Relaxed surfaces of TiW6N28Si14K (P-6)

Miller indices refer to the conventional cell with roughly a = 7.7 Å, c = 11.8 Å. A slab's termination, or an adsorbate's site, needn't be the most stable one. Unless it was free, the lattice is the bulk crystal's, which may come from another functional.

A (21-32) slab (5 K, 140 N, 70 Si, 5 Ti and 30 W atoms, net moment 2.2 μB), relaxed in r2SCAN+rVV10 with the first 133 atoms held:
250
Lattice="14.1593 0 0 5.8693 18.4962 0 0 0 30.1648" pbc="T T F"
Si 5.78 1.686 12.075
N 12.946 2.629 12.148
N 5.434 6.956 12.082
N 11.758 18.423 12.09
Ti 5.869 8.977 12.336
K 8.804 18.225 12.336
N 2.64 6.855 12.402
Si 16.678 8.613 12.416
N 5.74 12.534 12.384
N 16.314 13.888 12.391
Si 19.523 17.822 12.375
N 9.687 9.562 12.489
N 10.765 0.98 12.718
N 7.209 2.328 12.73
Si 10.447 6.269 12.721
N 13.544 13.774 12.745
Si 13.379 15.516 12.72
W 16.77 15.907 12.666
N 6.438 16.49 12.801
W 7.648 4.332 12.993
N 7.497 7.881 13.034
N 4.419 2.195 13.073
Si 4.254 3.945 13.051
N 11.466 4.91 13.141
N 3.943 9.255 13.078
Si 7.19 13.194 13.051
W 4.382 11.263 13.34
Si 12.222 1.625 13.382
N 15.322 9.133 13.401
Si 15.156 10.873 13.382
N 18.419 14.831 13.362
N 14.834 16.168 13.392
N 8.217 11.83 13.471
N 9.272 3.253 13.682
N 5.708 4.587 13.724
Si 8.923 8.525 13.692
N 12.062 16.062 13.734
Si 11.946 17.813 13.734
W 15.291 18.183 13.66
N 13.244 0.269 13.796
Si 2.773 6.23 14.041
W 6.172 6.603 13.984
N 6.007 10.18 14.03
Si 5.709 15.478 14.041
N 2.937 4.49 14.064
N 9.984 7.198 14.13
N 16.602 11.529 14.058
Si 10.699 3.89 14.345
W 17.068 13.553 14.305
N 13.831 11.419 14.401
Si 13.722 13.178 14.386
N 16.934 17.109 14.361
N 13.375 18.448 14.393
N 6.729 14.122 14.459
Ti 7.942 1.973 14.647
K 10.877 11.221 14.647
Si 4.591 1.61 14.727
N 7.813 5.531 14.695
N 4.228 6.884 14.702
Si 7.437 10.818 14.686
N 10.582 18.347 14.713
N 11.759 2.558 14.8
Si 15.451 8.512 15.031
W 4.683 8.903 14.977
N 4.547 12.473 15.029
N 15.151 13.82 15.041
Si 18.388 17.761 15.033
N 15.617 6.77 15.056
N 8.51 9.486 15.112
N 9.569 0.877 15.345
W 15.59 15.825 15.304
N 6.016 2.252 15.389
Si 9.262 6.19 15.362
N 12.361 13.687 15.384
Si 12.196 15.438 15.362
N 5.249 16.402 15.452
N 3.235 2.129 15.712
Si 3.069 3.869 15.693
W 6.454 4.259 15.651
N 6.332 7.827 15.673
N 16.906 9.164 15.703
Si 6.004 13.118 15.693
N 10.289 4.826 15.782
Si 10.995 1.521 16.003
N 14.135 9.058 16.046
Si 14.019 10.809 16.045
W 17.364 11.18 15.971
N 17.214 14.745 15.993
N 13.65 16.08 16.035
N 7.026 11.761 16.107
N 8.079 3.176 16.341
W 14.114 18.095 16.295
N 12.057 0.194 16.441
N 4.515 4.525 16.369
Si 7.781 8.475 16.352
N 10.879 15.982 16.375
Si 10.715 17.722 16.352
W 4.982 6.55 16.616
N 1.744 4.415 16.712
Si 15.795 6.175 16.697
N 4.847 10.105 16.672
N 15.448 11.444 16.704
Si 18.64 15.383 16.656
N 8.801 7.118 16.77
Si 9.509 3.814 16.997
K 12.949 4.217 16.958
N 12.654 11.343 17.024
Si 12.533 13.102 17.038
Ti 15.884 13.465 16.958
N 15.755 17.023 17.006
N 12.169 18.376 17.013
N 5.542 14.05 17.111
Si 3.365 1.508 17.342
W 6.756 1.899 17.288
N 6.62 5.469 17.34
Si 6.302 10.757 17.344
N 10.583 2.482 17.423
N 3.064 6.817 17.352
N 9.399 18.263 17.367
W 3.503 8.821 17.615
N 14.433 6.683 17.695
Si 14.268 8.434 17.673
N 17.511 12.369 17.656
N 13.958 13.744 17.7
Si 17.204 17.682 17.673
N 7.321 9.399 17.763
N 8.405 0.823 17.984
N 4.819 2.16 18.014
Si 8.077 6.114 18.004
N 11.177 13.621 18.023
Si 11.011 15.361 18.004
W 14.396 15.751 17.962
N 18.231 16.318 18.093
N 6.717 2.383 7.829
Si 6.675 3.986 8.06
N 7.997 4.989 8.219
N 14.366 16.22 8.486
Si 5.056 6.394 8.742
W 8.454 6.802 8.736
Si 14.306 17.819 8.712
N 5.267 4.659 8.818
N 9.785 0.289 8.937
N 16.081 11.539 9.147
N 10.154 5.944 9.166
Si 6.878 1.743 9.355
W 10.283 2.081 9.439
N 6.528 7.103 9.353
Si 16.098 13.149 9.388
N 7.053 0.018 9.48
N 17.464 14.045 9.635
Si 3.576 8.642 9.685
W 7.006 9.069 9.719
N 3.765 6.888 9.826
N 11.973 1.254 9.913
Si 14.553 15.592 10.021
N 8.36 2.432 10.07
N 14.7 13.859 10.132
Ti 17.936 15.865 10.056
W 8.864 4.423 10.239
Si 11.401 6.109 10.24
N 5.053 9.407 10.171
N 8.701 8.075 10.325
Si 5.42 4.011 10.44
K 14.938 6.401 10.367
N 5.601 2.287 10.465
N 12.621 5.053 10.531
N 5.425 15.002 10.59
Si 16.292 10.931 10.675
W 5.576 11.245 10.729
N 16.018 16.289 10.734
N 16.476 9.178 10.78
Si 13.284 1.453 10.925
N 10.469 3.376 11.026
N 6.916 4.693 11.045
Si 10.161 8.692 11.048
W 16.478 18.277 10.967
N 13.253 16.139 11.121
Si 13.063 17.855 11.092
N 7.317 10.42 11.203
N 0.268 0.34 11.251
W 7.341 6.721 11.319
N 4.116 4.57 11.441
Si 3.992 6.312 11.447
N 17.788 11.602 11.385
N 11.133 7.289 11.472
W 18.264 13.625 11.606
Si 6.71 15.258 11.581
N 8.679 0.041 11.728
Si 11.978 4.016 11.698
Si 14.831 13.213 11.741
N 18.071 17.201 11.669
N 15.024 11.485 11.783
N 7.9 14.203 11.914
W 9.121 2.079 11.994
N 8.99 5.624 11.991
Si 8.729 10.975 12.033
Si 2.213 3.658 18.206
N 2.07 2.041 18.264
W 5.246 4.199 18.34
N 5.106 7.739 18.337
N 15.763 9.103 18.274
Si 4.789 13.02 18.349
N 9.087 4.745 18.379
Si 9.89 1.477 18.648
N 12.939 8.998 18.575
W 16.209 11.024 18.626
Si 12.689 10.661 18.699
N 5.873 11.724 18.712
N 15.983 14.643 18.699
N 12.485 16.044 18.701
K 8.064 13.615 18.851
N 9.695 15.878 18.93
Si 9.776 17.504 18.859
N 10.876 0.121 19.037
N 6.898 3.123 18.99
W 12.907 18.021 19.01
N 3.288 4.538 19.09
Si 6.571 8.452 19.079
N 3.689 10.046 19.229
N 14.199 11.424 19.223
Ti 3.876 6.371 19.263
Si 17.496 15.311 19.313
N 7.613 7.056 19.376
N 11.406 11.28 19.586
Si 11.647 12.869 19.555
W 14.657 13.243 19.587
N 14.556 17.004 19.627
Si 8.396 3.808 19.71
N 18.508 13.982 19.71
N 10.817 18.44 19.772
W 5.655 1.72 19.876
N 9.411 2.433 20.014
N 5.385 5.479 20.039
Si 5.142 10.614 20.011
N 16.295 12.318 20.19
Si 6.968 5.838 20.402
N 6.175 9.373 20.37
Si 16.056 17.683 20.375
N 12.763 13.743 20.459
W 13.433 15.571 20.627
N 17.035 16.299 20.676
N 7.154 0.962 20.757
N 7.976 4.722 21.023
Si 17.696 12.987 20.986
Si 8.782 1.242 21.078
N 4.65 11.706 21.259
N 9.796 0.144 21.67
Si 16.319 15.239 21.832
N 14.676 15.571 21.96
N 17.14 13.932 22.25

A (21-30) slab (5 K, 140 N, 70 Si, 5 Ti and 30 W atoms, net moment 1.1 μB), relaxed in r2SCAN+rVV10 with the first 96 atoms held:
250
Lattice="11.9078 0 0 0 20.269 0 0 0 28.9275" pbc="T T F"
Ti 0 5.791 12.083
K 5.954 5.791 12.083
N 3.486 15.098 12.199
N 8.422 15.098 12.199
N 1.227 4.125 12.324
Si 2.924 4.13 12.323
Si 8.984 4.13 12.323
N 10.681 4.125 12.324
W 0 13.448 12.441
N 3.486 2.485 12.561
N 8.422 2.485 12.561
N 1.251 11.791 12.669
Si 2.977 11.79 12.679
Si 8.93 11.79 12.679
N 10.657 11.791 12.669
W 0 0.825 12.795
N 3.486 10.134 12.919
N 8.422 10.134 12.919
N 1.227 19.445 13.027
Si 2.924 19.443 13.031
Si 8.984 19.443 13.031
N 10.681 19.445 13.027
W 0 8.486 13.172
N 3.49 17.794 13.286
N 8.418 17.794 13.286
N 1.227 6.833 13.405
Si 2.924 6.83 13.401
Si 8.984 6.83 13.401
N 10.681 6.833 13.405
W 0 16.13 13.519
N 3.49 5.176 13.625
N 8.418 5.176 13.625
N 1.249 14.478 13.754
Si 2.978 14.478 13.754
Si 8.93 14.478 13.754
N 10.659 14.478 13.754
W 0 3.501 13.872
N 3.486 12.821 13.995
N 8.422 12.821 13.995
N 1.251 1.851 14.116
Si 2.977 1.86 14.113
Si 8.93 1.86 14.113
N 10.657 1.851 14.116
W 0 11.178 14.22
N 3.49 0.195 14.352
N 8.418 0.195 14.352
N 1.251 9.522 14.478
Si 2.977 9.514 14.472
Si 8.93 9.514 14.472
N 10.657 9.522 14.478
Ti 0 18.821 14.59
K 5.954 18.821 14.59
N 3.486 7.859 14.707
N 8.422 7.859 14.707
N 1.227 17.155 14.832
Si 2.924 17.16 14.831
Si 8.984 17.16 14.831
N 10.681 17.155 14.832
W 0 6.209 14.949
N 3.486 15.515 15.069
N 8.422 15.515 15.069
N 1.251 4.552 15.177
Si 2.977 4.551 15.187
Si 8.93 4.551 15.187
N 10.657 4.552 15.177
W 0 13.855 15.303
N 3.486 2.896 15.426
N 8.422 2.896 15.426
N 1.227 12.206 15.535
Si 2.924 12.204 15.539
Si 8.984 12.204 15.539
N 10.681 12.206 15.535
W 0 1.247 15.679
N 3.49 10.555 15.794
N 8.418 10.555 15.794
N 1.227 19.863 15.912
Si 2.924 19.86 15.909
Si 8.984 19.86 15.909
N 10.681 19.863 15.912
W 0 8.891 16.027
N 3.49 18.206 16.132
N 8.418 18.206 16.132
N 1.249 7.239 16.262
Si 2.978 7.239 16.262
Si 8.93 7.239 16.262
N 10.659 7.239 16.262
W 0 16.531 16.379
N 3.486 5.582 16.503
N 8.422 5.582 16.503
N 1.251 14.881 16.623
Si 2.977 14.891 16.62
Si 8.93 14.891 16.62
N 10.657 14.881 16.623
W 0 3.939 16.728
N 3.49 13.225 16.86
N 8.418 13.225 16.86
N 1.41 14.037 7.617
N 10.498 14.037 7.617
W 0 15.264 7.837
N 1.531 9.06 8.164
N 10.377 9.06 8.164
N 3.573 12.105 8.349
N 8.334 12.105 8.349
Si 2.856 13.561 8.25
Si 9.051 13.561 8.25
W 0 10.057 8.588
Si 2.95 8.597 8.903
Si 8.957 8.597 8.903
W 0 18.07 8.88
N 3.545 7.095 9.033
N 8.363 7.095 9.033
N 1.247 16.455 9.042
N 10.66 16.455 9.042
Si 2.993 16.385 9.105
Si 8.915 16.385 9.105
N 1.299 3.919 9.264
N 10.609 3.919 9.264
W 0 5.338 9.316
N 3.483 14.72 9.384
N 8.425 14.72 9.384
Ti 0 13.037 9.537
N 3.531 2.108 9.739
N 8.377 2.108 9.739
Si 2.873 3.587 9.701
Si 9.035 3.587 9.701
N 1.21 11.41 9.71
Si 2.949 11.396 9.737
Si 8.959 11.396 9.737
N 10.698 11.41 9.71
K 5.954 12.869 9.666
W 0 0.391 9.975
N 3.478 9.761 10.071
N 8.43 9.761 10.071
N 1.31 19.103 10.056
N 10.598 19.103 10.056
W 0 8.079 10.247
Si 3.071 19.059 10.155
Si 8.836 19.059 10.155
N 3.491 17.379 10.447
N 8.417 17.379 10.447
N 1.237 6.482 10.462
Si 2.988 6.451 10.46
Si 8.92 6.451 10.46
N 10.671 6.482 10.462
W 0 15.751 10.625
N 3.476 4.799 10.793
N 8.432 4.799 10.793
W 0 3.087 10.931
N 1.225 14.074 10.858
Si 2.942 14.062 10.925
Si 8.965 14.062 10.925
N 10.683 14.074 10.858
N 3.459 12.41 11.136
N 8.449 12.41 11.136
N 1.255 1.456 11.212
Si 3.048 1.462 11.195
Si 8.86 1.462 11.195
N 10.653 1.456 11.212
W 0 10.759 11.337
N 3.487 20.065 11.51
N 8.421 20.065 11.51
N 1.252 9.088 11.601
Si 3.006 9.098 11.618
Si 8.902 9.098 11.618
N 10.656 9.088 11.601
W 0 18.431 11.694
N 3.475 7.439 11.865
N 8.432 7.439 11.865
N 1.243 16.768 11.951
Si 2.986 16.757 11.979
Si 8.922 16.757 11.979
N 10.665 16.768 11.951
N 1.213 2.291 16.985
Si 3 2.251 17.003
Si 8.908 2.251 17.003
N 10.695 2.291 16.985
Ti 0 11.595 17.104
N 3.465 0.61 17.172
N 8.443 0.61 17.172
Si 2.978 9.917 17.32
Si 8.93 9.917 17.32
N 1.227 9.928 17.37
N 10.68 9.928 17.37
N 3.454 8.269 17.555
N 8.454 8.269 17.555
W 0 19.334 17.587
N 1.234 17.573 17.676
N 10.674 17.573 17.676
W 0 6.612 17.849
Si 3.028 17.661 17.756
Si 8.88 17.661 17.756
N 3.49 15.949 17.896
N 8.418 15.949 17.896
Si 2.982 4.929 18.029
Si 8.926 4.929 18.029
N 1.216 4.963 18.063
N 10.692 4.963 18.063
N 3.477 3.32 18.242
N 8.431 3.32 18.242
K 5.954 14.224 18.257
W 0 14.302 18.256
N 1.228 12.697 18.492
Si 2.983 12.65 18.473
Si 8.925 12.65 18.473
N 10.68 12.697 18.492
N 3.476 10.99 18.62
N 8.432 10.99 18.62
N 1.255 0.024 18.729
N 10.653 0.024 18.729
W 0 1.665 18.692
W 0 9.327 18.942
Si 3.054 20.238 18.861
Si 8.854 20.238 18.861
N 3.491 18.621 18.98
N 8.417 18.621 18.98
N 1.226 7.711 19.168
Si 3.027 7.671 19.176
Si 8.881 7.671 19.176
N 10.682 7.711 19.168
W 0 16.945 19.153
N 3.465 6.009 19.311
N 8.443 6.009 19.311
Si 2.848 15.142 19.28
Si 9.06 15.142 19.28
N 3.565 13.721 19.63
N 8.343 13.721 19.63
N 1.26 15.534 19.595
N 10.648 15.534 19.595
Ti 0 4.249 19.747
N 1.265 2.695 19.751
N 10.643 2.695 19.751
Si 3.025 2.632 19.885
Si 8.882 2.632 19.885
W 0 11.868 19.912
N 3.584 1.076 19.978
N 8.323 1.076 19.978
Si 2.905 10.125 19.997
Si 9.003 10.125 19.997
N 1.321 10.561 20.322
N 10.586 10.561 20.322
N 3.551 8.7 20.376
N 8.357 8.7 20.376
Si 2.932 5.152 20.709
Si 8.976 5.152 20.709
W 0 6.803 20.671
N 3.592 3.728 21.05
N 8.316 3.728 21.05
N 1.407 5.699 21.142
N 10.501 5.699 21.142
K 5.954 1.895 21.185
